Relaxed structures: P-3m1 SrMg2As2(0001) on P-4m2 AlInP2(100) [zincblende (110)]

5 cells of SrMg2As2(0001) on 4 of AlInP2(100), with [1-100] along [010]; the film is strained by +4.9% and +3.4% in the plane and −2.3% along its normal. The learned potential PET-MAD placed the film on the substrate, for up to three pairs of terminations. DFT then relaxed up to 6 Å on each side of the interface, with the rest of the substrate held and the rest of the film rigid, and the same atoms of each slab alone.

The interface (20 Al, 30 As, 20 In, 30 Mg, 40 P and 15 Sr atoms), relaxed in r2SCAN+rVV10:
155
Lattice="-7.9992 0 0 -3.9996 -11.3759 0 0 0 53.76" pbc="T T F"
P -8.002 -9.929 6.886
P -4.002 -9.929 6.886
P -8.002 -4.241 6.886
P -4.002 -4.241 6.886
Al -10.001 -8.902 7.561
Al -6.002 -8.902 7.561
Al -6.002 -3.214 7.561
Al -2.002 -3.214 7.561
In -7.998 -11.355 9.011
In -3.998 -11.355 9.011
In -7.998 -5.667 9.011
In -3.998 -5.667 9.011
P -9.999 -7.213 9.179
P -5.999 -7.213 9.179
P -5.999 -1.525 9.179
P -2 -1.525 9.179
P -7.998 -9.85 11.098
P -3.999 -9.85 11.098
P -7.998 -4.162 11.098
P -3.999 -4.162 11.098
Al -9.998 -8.547 11.155
Al -5.998 -8.547 11.155
Al -5.998 -2.859 11.155
Al -1.998 -2.859 11.155
P -9.999 -7.238 13.127
P -5.999 -7.238 13.127
In -7.999 -5.688 13.127
In -4 -5.688 13.127
P -5.999 -1.55 13.127
P -2 -1.55 13.127
In -4 0 13.127
In 0 0 13.127
P -7.999 -9.826 15.127
P -4 -9.826 15.127
Al -9.999 -8.532 15.127
Al -5.999 -8.532 15.127
P -7.999 -4.138 15.127
P -4 -4.138 15.127
Al -5.999 -2.844 15.127
Al -2 -2.844 15.127
P -9.999 -7.238 17.127
P -5.999 -7.238 17.127
In -7.999 -5.688 17.127
In -4 -5.688 17.127
P -5.999 -1.55 17.127
P -2 -1.55 17.127
In -4 0 17.127
In 0 0 17.127
P -7.999 -9.826 19.127
P -4 -9.826 19.127
Al -9.999 -8.532 19.127
Al -5.999 -8.532 19.127
P -7.999 -4.138 19.127
P -4 -4.138 19.127
Al -5.999 -2.844 19.127
Al -2 -2.844 19.127
P -9.985 -7.228 21.093
P -6.01 -7.202 21.091
In -3.986 -5.687 21.148
P -5.993 -1.548 21.102
P -2.012 -1.533 21.106
In -8.002 -0.021 21.086
In -8.004 -11.34 21.185
In -8.009 -5.641 21.194
P -4.022 -9.807 23.081
Al -10.015 -8.511 23.079
Al -5.994 -8.469 23.088
P -3.965 -4.099 23.137
Al -6.003 -2.891 23.06
Al -1.989 -2.788 23.116
P -7.983 -9.784 23.219
P -8.028 -4.152 23.278
In -8.003 -0.298 24.709
P -10.145 -7.306 25.048
P -5.918 -7.208 25.029
P -5.925 -1.563 24.964
In -7.988 -11.362 25.225
In -8.055 -5.961 25.187
In -3.996 -5.539 25.206
P -2.031 -1.656 25.22
Mg -9.732 -8.51 27.247
Mg -1.597 -3.612 27.186
Mg -5.747 -2.047 27.374
Mg -5.684 -6.771 27.468
Mg -5.504 -11.032 27.597
As -4.204 -4.313 27.758
As -8.233 -10.883 27.909
As -8.279 -6.17 28.03
As -4.233 -8.809 28.329
As -8.201 -1.816 28.488
Sr -2.908 -6.401 29.946
Sr -6.909 -8.71 30.043
Sr -6.944 -4.16 30.029
Sr -10.853 -10.95 30.053
Sr -2.885 -1.883 30.067
As -5.588 -10.973 31.915
As -9.55 -8.684 31.894
As -5.57 -6.415 31.885
As -1.586 -4.161 31.908
As -5.538 -1.881 31.892
Mg -8.229 -10.973 32.683
Mg -4.229 -8.698 32.683
Mg -8.229 -6.422 32.683
Mg -4.229 -4.147 32.683
Mg -8.229 -1.872 32.683
Mg -5.569 -10.975 34.576
Mg -9.569 -8.7 34.576
Mg -5.569 -6.425 34.576
Mg -1.569 -4.149 34.576
Mg -5.569 -1.874 34.576
As -8.231 -10.974 35.359
As -4.231 -8.699 35.359
As -8.231 -6.423 35.359
As -4.231 -4.148 35.359
As -8.231 -1.873 35.359
Sr -10.898 -10.976 37.242
Sr -6.899 -8.7 37.242
Sr -2.899 -6.425 37.242
Sr -6.899 -4.15 37.242
Sr -2.899 -1.875 37.242
As -5.568 -10.973 39.123
As -9.568 -8.697 39.123
As -5.568 -6.422 39.123
As -1.568 -4.147 39.123
As -5.568 -1.872 39.123
Mg -8.229 -10.973 39.904
Mg -4.229 -8.698 39.904
Mg -8.229 -6.422 39.904
Mg -4.229 -4.147 39.904
Mg -8.229 -1.872 39.904
Mg -5.569 -10.975 41.797
Mg -9.569 -8.7 41.797
Mg -5.569 -6.425 41.797
Mg -1.569 -4.149 41.797
Mg -5.569 -1.874 41.797
As -8.231 -10.974 42.58
As -4.231 -8.699 42.58
As -8.231 -6.423 42.58
As -4.231 -4.148 42.58
As -8.231 -1.873 42.58
Sr -10.896 -10.973 44.436
Sr -6.897 -8.698 44.436
Sr -2.897 -6.423 44.436
Sr -6.897 -4.147 44.436
Sr -2.897 -1.872 44.436
As -5.578 -10.975 46.399
As -9.577 -8.7 46.399
As -5.578 -6.425 46.399
As -1.578 -4.149 46.399
As -5.578 -1.874 46.399
Mg -8.239 -10.972 46.907
Mg -4.239 -8.697 46.907
Mg -8.239 -6.421 46.907
Mg -4.239 -4.146 46.907
Mg -8.239 -1.871 46.907

The strained slab of P-3m1 SrMg2As2(0001) alone (30 As, 30 Mg and 15 Sr atoms), relaxed in r2SCAN+rVV10:
75
Lattice="-7.9992 0 0 -3.9996 -11.3759 0 0 0 33.6" pbc="T T F"
Mg -5.563 -10.976 7.13
Mg -9.564 -8.702 7.13
Mg -5.564 -6.426 7.131
Mg -1.564 -4.149 7.132
Mg -5.563 -1.876 7.131
As -8.224 -10.977 7.651
As -4.226 -8.702 7.652
As -8.225 -6.429 7.654
As -4.226 -4.152 7.652
As -8.224 -1.876 7.653
Sr -10.9 -10.977 9.606
Sr -6.9 -8.703 9.607
Sr -2.9 -6.427 9.607
Sr -6.9 -4.151 9.607
Sr -2.9 -1.876 9.607
As -5.566 -10.979 11.462
As -9.567 -8.703 11.461
As -5.567 -6.428 11.461
As -1.567 -4.154 11.462
As -5.567 -1.877 11.462
Mg -8.228 -10.977 12.246
Mg -4.228 -8.702 12.246
Mg -8.228 -6.427 12.246
Mg -4.228 -4.151 12.246
Mg -8.228 -1.876 12.246
Mg -5.568 -10.979 14.139
Mg -9.568 -8.704 14.139
Mg -5.568 -6.429 14.139
Mg -1.569 -4.154 14.139
Mg -5.568 -1.878 14.139
As -8.23 -10.978 14.922
As -4.231 -8.703 14.922
As -8.23 -6.428 14.922
As -4.231 -4.152 14.922
As -8.23 -1.877 14.922
Sr -10.898 -10.98 16.804
Sr -6.898 -8.705 16.804
Sr -2.898 -6.429 16.804
Sr -6.898 -4.154 16.804
Sr -2.898 -1.879 16.804
As -5.567 -10.977 18.686
As -9.567 -8.702 18.686
As -5.567 -6.427 18.686
As -1.568 -4.151 18.686
As -5.567 -1.876 18.686
Mg -8.228 -10.977 19.467
Mg -4.228 -8.702 19.467
Mg -8.228 -6.427 19.467
Mg -4.228 -4.151 19.467
Mg -8.228 -1.876 19.467
Mg -5.568 -10.979 21.36
Mg -9.568 -8.704 21.36
Mg -5.568 -6.429 21.36
Mg -1.569 -4.154 21.36
Mg -5.568 -1.878 21.36
As -8.23 -10.978 22.143
As -4.231 -8.703 22.143
As -8.23 -6.428 22.143
As -4.231 -4.152 22.143
As -8.23 -1.877 22.143
Sr -10.896 -10.977 23.999
Sr -6.896 -8.702 23.999
Sr -2.897 -6.427 23.999
Sr -6.896 -4.152 23.999
Sr -2.897 -1.877 23.999
As -5.577 -10.979 25.962
As -9.576 -8.704 25.962
As -5.577 -6.429 25.962
As -1.577 -4.154 25.962
As -5.577 -1.879 25.962
Mg -8.239 -10.976 26.47
Mg -4.239 -8.701 26.47
Mg -8.238 -6.426 26.47
Mg -4.239 -4.151 26.47
Mg -8.238 -1.875 26.47

The interface (20 Al, 30 As, 20 In, 30 Mg, 40 P and 15 Sr atoms), relaxed in r2SCAN+rVV10:
155
Lattice="-7.9992 0 0 -3.9996 -11.3759 0 0 0 53.76" pbc="T T F"
P -10.004 -7.439 6.976
P -6.004 -7.439 6.976
P -6.004 -1.75 6.976
P -2.005 -1.75 6.976
In -8.005 -6.11 7.559
In -4.005 -6.11 7.559
In -8.005 -0.422 7.559
In -4.005 -0.422 7.559
P -7.999 -9.848 9.114
P -4 -9.848 9.114
Al -9.998 -8.556 9.065
Al -5.999 -8.556 9.065
P -8 -4.16 9.114
P -4 -4.16 9.114
Al -5.999 -2.868 9.065
Al -1.999 -2.868 9.065
P -9.998 -7.271 11.107
P -5.998 -7.271 11.107
P -5.998 -1.583 11.107
P -1.998 -1.583 11.107
In -7.997 -5.705 11.155
In -3.997 -5.705 11.155
In -7.997 -0.018 11.155
In -3.997 -0.018 11.155
P -7.999 -9.826 13.123
P -4 -9.826 13.123
Al -9.999 -8.532 13.123
Al -5.999 -8.532 13.123
P -7.999 -4.138 13.123
P -4 -4.138 13.123
Al -5.999 -2.844 13.123
Al -2 -2.844 13.123
P -9.999 -7.238 15.123
P -5.999 -7.238 15.123
In -7.999 -5.688 15.123
In -4 -5.688 15.123
P -5.999 -1.55 15.123
P -2 -1.55 15.123
In -4 0 15.123
In 0 0 15.123
P -7.999 -9.826 17.122
P -4 -9.826 17.122
Al -9.999 -8.532 17.122
Al -5.999 -8.532 17.122
P -7.999 -4.138 17.122
P -4 -4.138 17.122
Al -5.999 -2.844 17.122
Al -2 -2.844 17.122
P -9.999 -7.238 19.122
P -5.999 -7.238 19.122
In -7.999 -5.688 19.122
In -4 -5.688 19.122
P -5.999 -1.55 19.122
P -2 -1.55 19.122
In -4 0 19.122
In 0 0 19.122
P -7.999 -9.857 21.131
P -4.008 -9.816 21.115
Al -9.993 -8.57 21.052
P -7.99 -4.141 21.112
P -4.005 -4.116 21.117
Al -1.986 -2.842 21.13
Al -6.014 -8.518 21.159
Al -6.011 -2.819 21.176
P -10.018 -7.21 22.984
In -11.958 -11.35 23.111
In -8 -5.683 23.113
In -4.014 -5.677 23.103
P -1.95 -1.507 23.12
In -4.027 -0.105 23.093
P -5.991 -7.235 23.2
P -6.041 -1.615 23.284
Al -10.019 -8.874 24.571
P -7.995 -9.847 25.013
P -8.129 -4.248 25.144
P -3.924 -4.136 25.056
Al -2.01 -2.74 25.146
Al -6.001 -8.59 25.199
P -3.972 -9.934 25.304
Al -6.039 -3.179 25.259
Mg -7.522 -0.727 27.131
Mg -7.715 -5.652 27.191
Mg -7.737 -10.584 27.323
Mg -3.423 -8.182 27.453
Mg -3.597 -3.846 27.466
As -2.131 -1.462 27.501
As -6.175 -7.988 27.689
As -6.21 -3.23 27.896
As -2.192 -5.941 28.281
As -10.15 -10.332 28.491
Sr -8.847 -3.513 29.843
Sr -4.858 -5.862 29.936
Sr -4.832 -10.362 29.986
Sr -8.802 -8.071 29.968
Sr -4.906 -1.288 29.978
As -7.481 -10.38 31.807
As -3.541 -8.095 31.833
As -7.496 -5.805 31.802
As -3.52 -3.541 31.79
As -7.543 -1.287 31.821
Mg -10.179 -10.372 32.594
Mg -6.179 -8.097 32.594
Mg -2.179 -5.821 32.594
Mg -6.179 -3.546 32.594
Mg -2.179 -1.271 32.594
Mg -7.519 -10.374 34.487
Mg -3.52 -8.099 34.487
Mg -7.519 -5.823 34.487
Mg -3.52 -3.548 34.487
Mg -7.519 -1.273 34.487
As -10.181 -10.373 35.27
As -6.181 -8.098 35.27
As -2.182 -5.822 35.27
As -6.181 -3.547 35.27
As -2.182 -1.272 35.27
Sr -4.849 -10.375 37.153
Sr -8.849 -8.099 37.153
Sr -4.849 -5.824 37.153
Sr -8.849 -3.549 37.153
Sr -4.849 -1.274 37.153
As -7.518 -10.371 39.034
As -3.518 -8.096 39.034
As -7.518 -5.821 39.034
As -3.518 -3.546 39.034
As -7.518 -1.271 39.034
Mg -10.179 -10.372 39.815
Mg -6.179 -8.097 39.815
Mg -2.179 -5.821 39.815
Mg -6.179 -3.546 39.815
Mg -2.179 -1.271 39.815
Mg -7.519 -10.374 41.708
Mg -3.52 -8.099 41.708
Mg -7.519 -5.823 41.708
Mg -3.52 -3.548 41.708
Mg -7.519 -1.273 41.708
As -10.181 -10.373 42.491
As -6.181 -8.098 42.491
As -2.182 -5.822 42.491
As -6.181 -3.547 42.491
As -2.182 -1.272 42.491
Sr -4.847 -10.372 44.347
Sr -8.847 -8.097 44.347
Sr -4.847 -5.822 44.347
Sr -8.847 -3.546 44.347
Sr -4.847 -1.271 44.347
As -7.528 -10.374 46.31
As -3.528 -8.099 46.31
As -7.528 -5.824 46.31
As -3.528 -3.548 46.31
As -7.528 -1.273 46.31
Mg -10.189 -10.371 46.818
Mg -6.19 -8.095 46.818
Mg -2.19 -5.82 46.818
Mg -6.19 -3.545 46.818
Mg -2.19 -1.27 46.818
